Relaxed structures: Im-3 IrP3(110) on I-42d CuGaSe2(110)

1 cell of IrP3(110) on 1 of CuGaSe2(110), with [1-1-1] along [1-11]; the film is strained by −1.4% and −2.6% in the plane and +1.3% along its normal. The learned potential PET-MAD placed the film on the substrate, for up to three pairs of terminations. DFT then relaxed up to 6 Å on each side of the interface, with the rest of the substrate held and the rest of the film rigid, and the same atoms of each slab alone.

The interface (12 Cu, 12 Ga, 16 Ir, 48 P and 24 Se atoms), relaxed in r2SCAN+rVV10:
112
Lattice="6.7912 0 0 -2.1829 6.4309 0 0 0 60.48" pbc="T T F"
Se 3.39 2.473 7.192
Se -1.146 5.7 7.534
Ga 3.076 0.388 8.113
Cu 5.298 3.41 8.138
Cu 2.5 3.028 9.334
Ga 6.724 0.004 9.532
Se 0.098 2.423 9.547
Se 2.306 5.522 9.542
Se 3.437 2.401 11.478
Ga -1.067 3.226 11.502
Se -1.071 5.647 11.522
Cu 1.205 6.423 11.488
Cu 0 0 13.481
Se 0.021 2.399 13.496
Ga 2.304 3.215 13.481
Se 2.343 5.639 13.466
Se -1.07 5.615 15.444
Ga 3.396 0 15.459
Se 3.435 2.424 15.474
Cu -1.091 3.215 15.459
Ga 0 0 17.437
Se 0.039 2.424 17.421
Cu 2.304 3.215 17.437
Se 2.326 5.615 17.452
Cu 3.396 0 19.415
Se 3.417 2.399 19.399
Ga -1.091 3.215 19.415
Se -1.052 5.639 19.43
Cu 0 0 21.392
Se 0.021 2.399 21.408
Ga 2.304 3.215 21.392
Se 2.343 5.639 21.377
Ga 3.396 0 23.37
Se 3.435 2.424 23.386
Cu -1.091 3.215 23.37
Se -1.07 5.615 23.355
Ga 6.767 0.021 25.331
Se 0.075 2.453 25.342
Se 2.327 5.57 25.311
Cu 2.368 3.162 25.417
Cu 1.076 6.395 27.142
Se 3.538 2.329 27.34
Ga -0.994 3.228 27.381
Se -1.187 5.688 27.381
Se 2.112 5.559 29.105
Cu 6.562 0.018 29.381
Se 0.142 2.548 29.445
Ga 2.573 3.233 29.372
Ir 0.196 5.009 30.745
P 4.843 5.508 31.323
P 3.727 3.48 31.533
P 3.375 0.282 31.839
P 5.466 2.259 32.618
P 0.133 3.935 32.667
Ir -0.085 0.267 33.392
P 2.081 1.122 33.405
Ir 2.256 3.443 33.466
P 2.416 5.764 33.475
P -1.173 4.912 34.32
P 4.334 3.1 34.382
P 3.376 0.238 35.097
P -0.21 1.38 35.483
P 1.134 3.261 35.506
Ir 4.479 1.885 36.342
Ir -0.014 5.107 36.335
P 1.02 0.508 37.139
P 2.361 2.385 37.137
P 5.585 3.52 37.572
P 4.609 0.709 38.36
P 1.146 5.351 38.357
Ir -0.076 0.28 39.202
P 0.106 2.582 39.237
Ir 2.226 3.496 39.201
P 4.347 4.409 39.167
P 3.308 1.639 40.048
P -0.155 6.281 40.049
P -1.132 3.469 40.833
P 5.616 0.048 41.262
P 2.091 4.606 41.264
Ir 4.469 1.888 42.074
Ir -0.015 5.101 42.074
P 3.324 3.724 42.882
P 4.665 5.6 42.88
P 3.281 0.305 43.315
P 5.633 2.136 44.1
P 0.122 3.924 44.103
Ir -0.078 0.28 44.944
P 2.042 1.194 44.91
Ir 2.228 3.496 44.945
P 2.41 5.797 44.98
P 4.332 3.066 45.792
P -1.179 4.855 45.79
P 3.355 0.253 46.576
P -0.213 1.39 47.007
P 1.129 3.263 47.005
Ir 4.472 1.886 47.817
Ir -0.018 5.103 47.817
P 2.355 2.39 48.648
P 1.011 0.504 48.652
P 5.572 3.526 49.079
P 4.652 0.717 49.832
P 1.183 5.351 49.757
Ir -0.072 0.256 50.736
Ir 2.168 3.513 50.687
P 4.293 4.407 50.655
P 0.042 2.598 50.794
P 3.272 1.644 51.473
P 0.008 6.158 51.466
P 5.527 3.537 52.36
P 1.698 4.94 52.664
P 3.321 6.428 52.761
Ir 4.413 1.84 53.303

The strained slab of Im-3 IrP3(110) alone (16 Ir and 48 P atoms), relaxed in r2SCAN+rVV10:
64
Lattice="6.7912 0 0 -2.1829 6.4309 0 0 0 35.84" pbc="T T F"
Ir -0.032 5.053 6.67
P 4.629 5.489 7.164
P 3.755 3.412 7.302
P 3.388 0.189 7.639
P 5.452 2.244 8.524
P 0.123 3.9 8.504
Ir 6.688 0.279 9.241
P 2.087 1.129 9.194
Ir 2.253 3.44 9.287
P 2.41 5.747 9.33
P 4.317 3.103 10.233
P -1.186 4.907 10.152
P 3.358 0.239 10.924
P -0.217 1.379 11.335
P 1.125 3.252 11.34
Ir 4.464 1.884 12.191
Ir -0.025 5.102 12.171
P 1.009 0.503 12.981
P 2.349 2.38 12.978
P 5.574 3.515 13.414
P 4.598 0.704 14.201
P 1.135 5.346 14.199
Ir -0.088 0.275 15.044
Ir 2.214 3.49 15.043
P 4.335 4.404 15.009
P 0.094 2.577 15.079
P 3.296 1.634 15.889
P -0.167 6.276 15.891
P -1.144 3.464 16.674
P 5.605 0.042 17.104
P 2.08 4.6 17.106
Ir 4.457 1.883 17.916
Ir -0.027 5.096 17.916
P 3.313 3.719 18.724
P 4.653 5.595 18.721
P 3.269 0.3 19.156
P 5.622 2.13 19.942
P 0.111 3.919 19.944
Ir -0.09 0.275 20.785
P 2.031 1.189 20.752
Ir 2.217 3.491 20.787
P 2.398 5.792 20.821
P 4.321 3.06 21.634
P -1.191 4.849 21.632
P 3.343 0.248 22.417
P -0.224 1.385 22.849
P 1.118 3.258 22.846
Ir 4.46 1.881 23.659
Ir -0.03 5.098 23.658
P 1 0.499 24.494
P 2.344 2.384 24.49
P 5.56 3.52 24.92
P 1.171 5.346 25.598
P 4.641 0.712 25.674
Ir 2.156 3.508 26.529
P 4.281 4.402 26.497
Ir -0.084 0.251 26.578
P 0.03 2.592 26.636
P 3.26 1.638 27.315
P -0.004 6.153 27.308
P 5.515 3.532 28.201
P 1.687 4.935 28.505
P 3.309 6.422 28.603
Ir 4.401 1.835 29.145
